Relaxed structures from a DFT study of HfCl4 adsorbed on amorphous SiO2 with 2.1 OSiMe3 and 2.1 OH per nm²

They can include metastable forms and reference structures, such as a clean host or a free molecule. Learned potentials proposed many of the starting structures, and made any amorphous part.

A slab (C9Cl4H36HfO60Si32), relaxed in r2SCAN+rVV10 with the first 34 atoms held:
142
Lattice="12.0481 0 0 -0.1842 12.0409 0 0 0 35" pbc="T T F"
H 6.495 8.504 5
H 1.397 2.37 5.221
H 5.891 4.253 5.189
H 11.44 11.547 5.236
O 0.269 11.591 5.618
O 0.771 2.226 5.933
O 8.161 3.645 6.092
H 10.633 4.226 6.212
Si 6.606 3.958 6.436
Si 6.571 8.685 6.449
Si 0.771 0.764 6.654
O 7.192 10.182 6.744
H 2.94 4.14 6.884
Si 9.444 3.98 7.027
O 5.941 2.668 7.147
O 7.549 7.546 7.092
O 5.076 8.57 7.086
O 2.237 0.405 7.21
O 6.488 5.182 7.481
O 9.145 0.083 7.704
O 11.695 0.874 7.784
O 9.067 5.368 7.81
O 3.884 10.753 7.875
O 9.703 2.679 7.951
Si 7.654 6.183 7.968
Si 7.948 10.878 8
Si 3.326 0.06 8.346
Si 10.2 1.178 8.301
Si 4.285 9.267 8.312
O 8.806 9.659 8.647
O 2.967 8.441 8.835
O 6.863 11.426 9.101
O 5.329 9.28 9.562
O 2.308 11.819 9.685
Si 3.019 4.295 8.324
O 3.032 5.892 8.439
O 4.476 1.163 8.664
Si 5.366 2.518 8.67
O 4.386 3.748 8.988
O 1.81 3.585 9.138
O 7.34 6.429 9.542
Si 2.85 7.012 9.557
O 6.53 2.647 9.815
O 10.325 1.085 9.907
O 1.393 6.763 10.224
Si 9.189 9.495 10.219
O 11.751 3.233 10.539
O 10.668 10.04 10.475
O 4.13 7.022 10.567
Si 1.318 3.3 10.659
Si 7.091 11.499 10.702
O 9.06 3.184 10.759
O 8.999 7.987 10.753
Si 10.462 2.35 10.921
Si 4.943 8.397 10.911
Si 7.621 2.462 11.003
Si 7.649 7.108 10.967
Si 2.006 0.291 11.134
O 7.917 0.88 11.07
O 8.171 10.383 11.103
O 1.999 1.923 11.215
O 0.299 11.865 11.326
O 6.4 8.012 11.492
O 1.699 4.569 11.616
Si 1.132 6.098 11.687
O 5.825 11.316 11.694
O 3.943 9.259 11.831
Si 11.428 10.63 11.772
O 7.924 6.076 12.185
O 11.647 6.096 12.238
O 0.272 9.392 12.279
O 2.705 11.589 12.275
O 10.704 1.849 12.431
O 7.202 2.834 12.537
O 1.872 7.165 12.668
O 10.389 11.248 12.876
Si 3.323 10.24 12.956
Si 1.101 8.452 13.312
Si 5.895 11.313 13.339
Si 10.329 0.708 13.509
O 8.742 0.913 13.804
Si 7.411 1.854 13.83
Si 8.176 6.398 13.751
Si 11.334 6.368 13.835
O 7.134 10.365 13.847
H 8.012 10.76 13.756
O 6.198 0.786 13.865
O 2.25 9.439 13.874
O 4.535 10.699 13.911
O 9.741 6.466 14.026
H 7.352 8.679 13.977
Cl 4.547 6.645 14.219
O -0.031 7.801 14.275
O 7.43 7.753 14.309
O 11.954 5.189 14.7
H 1.645 11.943 14.664
O 7.368 5.419 14.778
O 11.168 0.881 14.855
H 7.417 4.438 14.892
O 7.373 2.763 15.167
H 10.918 9.805 15.192
H 2.664 3.981 15.324
H 1.393 2.752 15.382
C 1.448 11.89 15.737
C 1.838 3.589 15.924
Hf 6.118 6.993 16.016
C 10.817 10.36 16.126
H 1.878 10.957 16.107
Si 11.672 12.013 16.088
H 2.17 0.676 16.204
H 4.799 1.2 16.18
Si 0.58 4.922 16.206
H 2.158 6.83 16.16
H 9.75 10.465 16.342
H 7.105 11.742 16.285
H 4.66 2.933 16.518
H 8.834 0.506 16.603
Cl 5.341 9.102 16.636
Si 6.996 2.152 16.733
C 5.151 2.01 16.823
H 10.704 3.536 16.835
C 1.371 6.481 16.834
C 7.781 0.471 16.883
H 2.258 3.213 16.86
H 11.239 9.733 16.915
H 0.64 7.282 16.96
C 11.205 4.399 17.279
Cl 8.165 7.112 17.273
H 10.472 5.207 17.354
Cl 5.026 5.512 17.47
C 11.616 0.858 17.703
H 0.102 1.808 17.713
H 7.691 4.359 17.679
H 4.837 1.789 17.847
H 1.84 6.297 17.805
H 7.729 0.143 17.925
H 10.571 1.05 17.949
C 7.758 3.308 17.96
H 8.813 3.071 18.112
H 11.509 4.13 18.293
H 12.032 0.237 18.502
H 7.251 3.203 18.923

A slab (C9Cl4H36HfO60Si32), relaxed in r2SCAN+rVV10 with the first 34 atoms held:
142
Lattice="12.0481 0 0 -0.1842 12.0409 0 0 0 35" pbc="T T F"
H 6.495 8.504 5
H 1.397 2.37 5.221
H 5.891 4.253 5.189
H 11.44 11.547 5.236
O 0.269 11.591 5.618
O 0.771 2.226 5.933
O 8.161 3.645 6.092
H 10.633 4.226 6.212
Si 6.606 3.958 6.436
Si 6.571 8.685 6.449
Si 0.771 0.764 6.654
O 7.192 10.182 6.744
H 2.94 4.14 6.884
Si 9.444 3.98 7.027
O 5.941 2.668 7.147
O 7.549 7.546 7.092
O 5.076 8.57 7.086
O 2.237 0.405 7.21
O 6.488 5.182 7.481
O 9.145 0.083 7.704
O 11.695 0.874 7.784
O 9.067 5.368 7.81
O 3.884 10.753 7.875
O 9.703 2.679 7.951
Si 7.654 6.183 7.968
Si 7.948 10.878 8
Si 3.326 0.06 8.346
Si 10.2 1.178 8.301
Si 4.285 9.267 8.312
O 8.806 9.659 8.647
O 2.967 8.441 8.835
O 6.863 11.426 9.101
O 5.329 9.28 9.562
O 2.308 11.819 9.685
Si 3.019 4.296 8.325
O 3.03 5.893 8.441
O 4.476 1.164 8.664
Si 5.366 2.518 8.67
O 4.386 3.749 8.988
O 1.811 3.586 9.139
O 7.34 6.428 9.542
Si 2.849 7.013 9.559
O 6.531 2.648 9.815
O 10.327 1.085 9.906
O 1.393 6.764 10.23
Si 9.189 9.495 10.219
O 11.752 3.235 10.541
O 10.669 10.04 10.476
O 4.13 7.023 10.569
Si 1.32 3.302 10.66
Si 7.092 11.501 10.702
O 9.062 3.186 10.757
O 9 7.987 10.753
Si 10.464 2.351 10.921
Si 4.944 8.398 10.912
Si 7.623 2.463 11.001
Si 7.649 7.108 10.967
Si 2.007 0.293 11.134
O 7.921 0.881 11.066
O 8.172 10.384 11.104
O 2.001 1.925 11.215
O 0.299 11.869 11.324
O 6.401 8.013 11.492
O 1.702 4.569 11.619
Si 1.136 6.099 11.694
O 5.828 11.321 11.696
O 3.947 9.261 11.834
Si 11.432 10.631 11.77
O 7.922 6.076 12.186
O 11.653 6.093 12.251
O 0.285 9.396 12.27
O 2.707 11.591 12.273
O 10.705 1.849 12.43
O 7.205 2.833 12.536
O 1.877 7.167 12.673
O 10.396 11.247 12.879
Si 3.327 10.244 12.957
Si 1.106 8.458 13.31
Si 5.898 11.318 13.341
Si 10.333 0.708 13.509
O 8.746 0.91 13.8
Si 7.417 1.855 13.83
Si 8.175 6.405 13.75
Si 11.333 6.383 13.844
O 7.135 10.367 13.85
H 8.013 10.759 13.755
O 6.202 0.789 13.871
O 2.255 9.444 13.876
O 4.537 10.706 13.912
O 9.739 6.496 14.019
H 7.346 8.682 13.98
Cl 4.55 6.612 14.217
O -0.03 7.817 14.273
O 7.416 7.753 14.307
H 1.652 11.958 14.626
O 11.938 5.214 14.732
O 7.381 5.421 14.783
O 11.17 0.888 14.855
H 7.428 4.439 14.89
O 7.389 2.767 15.164
H 10.952 9.82 15.214
H 2.683 4.04 15.316
H 1.416 2.808 15.396
C 1.476 11.933 15.703
C 1.867 3.648 15.929
Hf 6.114 6.986 16.015
H 2.194 0.739 16.136
H 2.181 6.89 16.114
C 10.869 10.377 16.148
H 1.925 11.017 16.091
Si 11.704 12.039 16.083
H 4.83 1.173 16.228
Si 0.609 4.977 16.224
H 7.142 11.754 16.291
H 9.806 10.472 16.388
H 4.681 2.919 16.48
H 8.868 0.525 16.611
Cl 5.312 9.088 16.627
Si 7.022 2.163 16.735
C 5.177 2.015 16.831
C 1.408 6.549 16.809
C 7.813 0.486 16.889
H 2.301 3.276 16.86
H 10.751 3.601 16.923
H 0.678 7.351 16.938
H 11.316 9.757 16.93
C 11.269 4.465 17.346
Cl 8.159 7.134 17.271
H 10.54 5.274 17.443
Cl 5.041 5.498 17.476
C 11.663 0.893 17.694
H 0.141 1.848 17.692
H 7.736 4.376 17.653
H 1.898 6.379 17.771
H 7.761 0.16 17.932
H 4.861 1.844 17.864
C 7.789 3.329 17.95
H 10.619 1.077 17.953
H 8.84 3.083 18.11
H 11.607 4.198 18.35
H 0.047 0.283 18.492
H 7.277 3.245 18.912

A slab (C9Cl4H36HfO60Si32), relaxed in r2SCAN+rVV10 with the first 34 atoms held:
142
Lattice="12.0481 0 0 -0.1842 12.0409 0 0 0 35" pbc="T T F"
H 6.495 8.504 5
H 1.397 2.37 5.221
H 5.891 4.253 5.189
H 11.44 11.547 5.236
O 0.269 11.591 5.618
O 0.771 2.226 5.933
O 8.161 3.645 6.092
H 10.633 4.226 6.212
Si 6.606 3.958 6.436
Si 6.571 8.685 6.449
Si 0.771 0.764 6.654
O 7.192 10.182 6.744
H 2.94 4.14 6.884
Si 9.444 3.98 7.027
O 5.941 2.668 7.147
O 7.549 7.546 7.092
O 5.076 8.57 7.086
O 2.237 0.405 7.21
O 6.488 5.182 7.481
O 9.145 0.083 7.704
O 11.695 0.874 7.784
O 9.067 5.368 7.81
O 3.884 10.753 7.875
O 9.703 2.679 7.951
Si 7.654 6.183 7.968
Si 7.948 10.878 8
Si 3.326 0.06 8.346
Si 10.2 1.178 8.301
Si 4.285 9.267 8.312
O 8.806 9.659 8.647
O 2.967 8.441 8.835
O 6.863 11.426 9.101
O 5.329 9.28 9.562
O 2.308 11.819 9.685
Si 3.019 4.295 8.324
O 3.033 5.891 8.437
O 4.476 1.163 8.664
Si 5.366 2.518 8.67
O 4.386 3.748 8.988
O 1.81 3.584 9.139
O 7.338 6.428 9.541
Si 2.85 7.012 9.555
O 6.531 2.647 9.814
O 10.323 1.083 9.907
O 1.392 6.762 10.22
Si 9.189 9.493 10.219
O 11.749 3.231 10.538
O 10.67 10.034 10.477
O 4.13 7.02 10.566
Si 1.316 3.298 10.659
Si 7.091 11.499 10.702
O 9.06 3.183 10.762
O 8.997 7.986 10.753
Si 10.461 2.348 10.923
Si 4.943 8.396 10.91
Si 7.619 2.462 11.004
Si 7.647 7.107 10.967
Si 2.005 0.289 11.135
O 7.915 0.88 11.07
O 8.172 10.384 11.103
O 1.996 1.921 11.216
O 0.299 11.86 11.327
O 6.399 8.011 11.492
O 1.694 4.568 11.616
Si 1.129 6.098 11.683
O 5.825 11.313 11.692
O 3.943 9.257 11.83
Si 11.426 10.626 11.774
O 7.92 6.073 12.184
O 11.643 6.103 12.23
O 0.268 9.389 12.288
O 2.704 11.586 12.275
O 10.706 1.847 12.433
O 7.197 2.834 12.537
O 1.873 7.163 12.664
O 10.384 11.247 12.873
Si 3.323 10.237 12.956
Si 1.102 8.446 13.314
Si 5.894 11.31 13.337
Si 10.325 0.706 13.51
Si 8.171 6.398 13.749
H 8.013 10.743 13.729
O 8.739 0.915 13.8
Si 7.406 1.853 13.829
Si 11.328 6.367 13.829
O 7.134 10.361 13.845
O 6.195 0.783 13.863
O 2.253 9.433 13.874
O 4.535 10.697 13.911
O 9.737 6.487 14.018
H 7.342 8.674 13.981
Cl 4.542 6.604 14.214
O 7.414 7.746 14.308
O -0.022 7.789 14.281
O 11.931 5.172 14.682
H 1.625 11.904 14.667
O 7.373 5.413 14.778
O 11.157 0.873 14.861
H 7.419 4.431 14.889
O 7.367 2.759 15.168
H 10.877 9.797 15.156
H 1.366 2.714 15.319
H 2.638 3.944 15.271
C 1.426 11.857 15.739
C 1.815 3.543 15.87
Hf 6.106 6.975 16.012
C 10.783 10.337 16.099
H 1.854 10.926 16.116
Si 11.65 11.985 16.086
H 2.147 0.646 16.203
H 4.785 1.201 16.166
Si 0.558 4.87 16.181
H 2.133 6.78 16.182
H 9.717 10.448 16.318
H 7.089 11.734 16.276
H 4.652 2.933 16.514
H 8.82 0.495 16.594
Cl 5.319 9.083 16.622
Si 6.984 2.143 16.731
C 5.138 2.005 16.815
H 2.241 3.153 16.798
H 10.693 3.456 16.782
C 1.344 6.416 16.845
C 7.767 0.46 16.876
H 11.201 9.693 16.877
H 0.611 7.213 16.983
C 11.181 4.321 17.238
H 10.438 5.121 17.314
Cl 8.149 7.101 17.275
Cl 5.012 5.5 17.471
C 11.593 0.806 17.713
H 0.099 1.744 17.748
H 7.639 4.346 17.711
H 4.821 1.78 17.836
H 1.808 6.213 17.814
H 7.715 0.13 17.917
H 10.55 1.017 17.952
C 7.745 3.291 17.964
H 8.81 3.083 18.083
H 11.479 4.047 18.252
H 11.987 0.162 18.505
H 7.266 3.146 18.936

A slab (C9Cl4H36HfO60Si32), relaxed in r2SCAN+rVV10 with the first 34 atoms held:
142
Lattice="12.0481 0 0 -0.1842 12.0409 0 0 0 35" pbc="T T F"
H 6.495 8.504 5
H 1.397 2.37 5.221
H 5.891 4.253 5.189
H 11.44 11.547 5.236
O 0.269 11.591 5.618
O 0.771 2.226 5.933
O 8.161 3.645 6.092
H 10.633 4.226 6.212
Si 6.606 3.958 6.436
Si 6.571 8.685 6.449
Si 0.771 0.764 6.654
O 7.192 10.182 6.744
H 2.94 4.14 6.884
Si 9.444 3.98 7.027
O 5.941 2.668 7.147
O 7.549 7.546 7.092
O 5.076 8.57 7.086
O 2.237 0.405 7.21
O 6.488 5.182 7.481
O 9.145 0.083 7.704
O 11.695 0.874 7.784
O 9.067 5.368 7.81
O 3.884 10.753 7.875
O 9.703 2.679 7.951
Si 7.654 6.183 7.968
Si 7.948 10.878 8
Si 3.326 0.06 8.346
Si 10.2 1.178 8.301
Si 4.285 9.267 8.312
O 8.806 9.659 8.647
O 2.967 8.441 8.835
O 6.863 11.426 9.101
O 5.329 9.28 9.562
O 2.308 11.819 9.685
Si 3.015 4.297 8.332
O 3.018 5.893 8.458
O 4.473 1.162 8.661
Si 5.365 2.513 8.665
O 4.385 3.744 8.99
O 1.805 3.602 9.162
O 7.317 6.444 9.525
Si 2.853 7.019 9.574
O 6.539 2.611 9.796
O 10.345 1.097 9.907
Si 9.207 9.475 10.209
O 1.414 6.782 10.284
O 10.684 10.034 10.463
O 11.742 3.263 10.573
O 4.143 7.024 10.574
Si 1.31 3.321 10.683
O 9.018 7.966 10.717
Si 7.104 11.474 10.701
O 9.045 3.163 10.791
Si 10.462 2.354 10.938
Si 4.971 8.394 10.912
Si 7.609 2.427 11.002
Si 7.674 7.08 10.96
Si 2.019 0.296 11.14
O 7.94 0.847 11.075
O 8.179 10.35 11.103
O 1.982 1.929 11.22
O 0.335 11.825 11.383
O 6.416 7.983 11.505
O 1.712 4.581 11.654
O 5.853 11.26 11.703
Si 1.179 6.126 11.758
Si 11.408 10.615 11.786
O 3.966 9.243 11.851
O 7.986 5.997 12.1
O 0.217 9.355 12.321
O 2.787 11.636 12.256
O 10.724 1.827 12.435
O 11.72 6.14 12.357
O 7.095 2.764 12.503
O 1.949 7.206 12.717
O 10.309 11.248 12.823
Si 3.361 10.275 12.942
Si 1.138 8.491 13.341
Si 5.95 11.215 13.348
H 7.972 10.25 13.379
Si 10.29 0.7 13.502
H 4.334 3.171 13.669
Si 8.325 6.219 13.689
Si 7.336 1.84 13.835
H 5.115 4.753 13.811
O 9.726 7.044 13.798
O 6.216 0.683 13.882
O 8.748 1.048 13.89
Si 11.257 6.557 13.886
O 2.245 9.542 13.863
O 7.131 10.22 13.852
O 4.567 10.648 13.94
H 6.986 7.971 14.168
C 4.589 3.972 14.368
O 8.606 4.827 14.416
O 7.14 7.051 14.414
O 0.105 7.843 14.399
H 7.947 4.184 14.719
H 3.653 4.405 14.728
O 11.185 0.754 14.827
O 11.53 5.338 14.876
O 7.078 2.78 15.124
H 10.524 9.683 15.222
Cl 4.027 7.358 15.518
H 9.042 10.5 15.743
Si 5.618 3.336 15.782
H 0.502 2.711 15.856
H 1.243 10.977 15.862
H 4.502 1.138 15.961
C 10.09 10.318 15.997
H 1.856 3.816 16.1
Si 11.03 11.907 16.243
H 6.553 5.531 16.433
C 0.879 3.517 16.49
Si 11.759 4.965 16.476
C 0.766 11.582 16.637
H 1.517 0.471 16.729
C 4.789 1.927 16.659
H 9.625 3.733 16.721
H 1.418 6.712 16.87
H 10.095 9.742 16.928
C 6.116 4.681 16.962
H 3.882 2.274 17.163
C 10.111 4.562 17.237
H 9.443 5.425 17.172
H 9.364 1.136 17.273
C 0.472 6.432 17.338
H 11.862 7.303 17.3
H 5.442 1.487 17.416
Hf 4.829 8.338 17.442
H 1.029 3.122 17.498
H 5.238 5.026 17.516
Cl 7.128 8.442 17.512
C 10.384 0.873 17.568
Cl 4.024 10.484 17.58
H 0.864 11.039 17.58
H 6.846 4.319 17.69
H 10.921 1.799 17.774
H 10.218 4.297 18.292
H 0.669 6.204 18.389
H 10.323 0.304 18.5
Cl 4.035 7.174 19.269

A slab (C9H36O60Si32), relaxed in r2SCAN+rVV10 with the first 34 atoms held:
137
Lattice="12.0481 0 0 -0.1842 12.0409 0 0 0 31" pbc="T T F"
H 6.495 8.504 5
H 1.397 2.37 5.221
H 5.891 4.253 5.189
H 11.44 11.547 5.236
O 0.269 11.591 5.618
O 0.771 2.226 5.933
O 8.161 3.645 6.092
H 10.633 4.226 6.212
Si 6.606 3.958 6.436
Si 6.571 8.685 6.449
Si 0.771 0.764 6.654
O 7.192 10.182 6.744
H 2.94 4.14 6.884
Si 9.444 3.98 7.027
O 5.941 2.668 7.147
O 7.549 7.546 7.092
O 5.076 8.57 7.086
O 2.237 0.405 7.21
O 6.488 5.182 7.481
O 9.145 0.083 7.704
O 11.695 0.874 7.784
O 9.067 5.368 7.81
O 3.884 10.753 7.875
O 9.703 2.679 7.951
Si 7.654 6.183 7.968
Si 7.948 10.878 8
Si 3.326 0.06 8.346
Si 10.2 1.178 8.301
Si 4.285 9.267 8.312
O 8.806 9.659 8.647
O 2.967 8.441 8.835
O 6.863 11.426 9.101
O 5.329 9.28 9.562
O 2.308 11.819 9.685
Si 3.015 4.296 8.332
O 3.02 5.893 8.455
O 4.472 1.162 8.66
Si 5.365 2.513 8.665
O 4.385 3.744 8.991
O 1.806 3.602 9.162
O 7.318 6.439 9.528
Si 2.854 7.018 9.571
O 6.538 2.611 9.796
O 10.339 1.094 9.907
Si 9.203 9.472 10.21
O 1.412 6.782 10.276
O 10.682 10.023 10.471
O 11.739 3.256 10.566
O 4.142 7.023 10.572
Si 1.307 3.318 10.681
O 9.011 7.964 10.72
Si 7.102 11.477 10.701
O 9.043 3.164 10.789
Si 10.458 2.351 10.936
Si 4.968 8.395 10.91
Si 7.607 2.43 11.003
Si 7.668 7.079 10.965
Si 2.011 0.294 11.139
O 7.938 0.849 11.08
O 8.177 10.352 11.103
O 1.982 1.928 11.221
O 0.32 11.835 11.368
O 6.412 7.986 11.504
O 1.697 4.58 11.653
Si 1.167 6.127 11.748
O 5.846 11.266 11.696
O 3.962 9.244 11.847
Si 11.405 10.621 11.787
O 7.966 6.006 12.118
O 11.702 6.158 12.332
O 0.235 9.378 12.331
O 2.761 11.621 12.263
O 10.72 1.829 12.435
O 7.094 2.774 12.503
O 1.941 7.197 12.714
O 10.304 11.253 12.823
Si 3.359 10.268 12.946
Si 1.14 8.486 13.341
H 7.962 10.252 13.325
Si 5.948 11.223 13.342
Si 10.283 0.704 13.504
H 4.278 3.338 13.688
Si 8.306 6.243 13.707
Si 7.33 1.85 13.837
H 5.213 4.833 13.827
O 9.715 7.058 13.797
O 7.142 10.239 13.835
O 6.212 0.692 13.876
O 8.746 1.064 13.897
Si 11.243 6.562 13.866
O 2.267 9.509 13.877
O 4.566 10.657 13.934
H 6.988 8.01 14.213
C 4.625 4.102 14.389
O 8.588 4.856 14.444
O 7.13 7.083 14.438
O 0.096 7.841 14.389
H 7.932 4.202 14.731
O 11.184 0.755 14.825
H 3.744 4.625 14.771
O 11.521 5.33 14.836
O 7.066 2.791 15.123
H 10.546 9.674 15.216
H 9.079 10.505 15.749
H 0.482 2.661 15.76
Si 5.617 3.372 15.785
H 1.285 10.98 15.766
H 4.434 1.2 15.867
H 1.862 3.748 15.911
C 10.127 10.311 15.997
Si 11.08 11.894 16.23
C 0.908 3.465 16.364
Si 11.805 4.924 16.418
H 6.596 5.522 16.514
H 1.573 0.467 16.645
C 4.733 1.955 16.597
C 0.83 11.572 16.564
H 9.677 3.697 16.71
H 1.501 6.648 16.795
H 10.135 9.733 16.926
C 6.133 4.665 17.009
H 3.83 2.312 17.098
C 10.18 4.517 17.226
H 9.512 5.381 17.193
H 9.45 1.109 17.34
H 5.362 1.47 17.347
C 0.564 6.365 17.281
H -0.083 7.245 17.28
H 1.116 3.073 17.363
H 0.962 11.021 17.498
C 10.48 0.847 17.593
H 5.264 5.033 17.562
H 6.844 4.261 17.733
H 11.022 1.774 17.786
H 10.317 4.234 18.273
H 0.787 6.114 18.321
H 10.458 0.271 18.522
